Relaxed crystal structures

CuMnO3 (Im-3), relaxed in r2SCAN:
{"group": "Im-3", "cell": {"a": 7.257}, "sites": [["Mn", "6b", 0, 0.5, 0.5], ["Cu", "8c", 0.25, 0.25, 0.25], ["Mn", "2a", 0, 0, 0], ["O", "24g", 0, 0.177, 0.3092]]}

Cu3Mn4ThO12 (Im-3), relaxed in PBE+U:
{"group": "Im-3", "cell": {"a": 7.465}, "sites": [["Cu", "6b", 0, 0.5, 0.5], ["Mn", "8c", 0.25, 0.25, 0.25], ["Th", "2a", 0, 0, 0], ["O", "24g", 0, 0.1736, 0.2976]]}
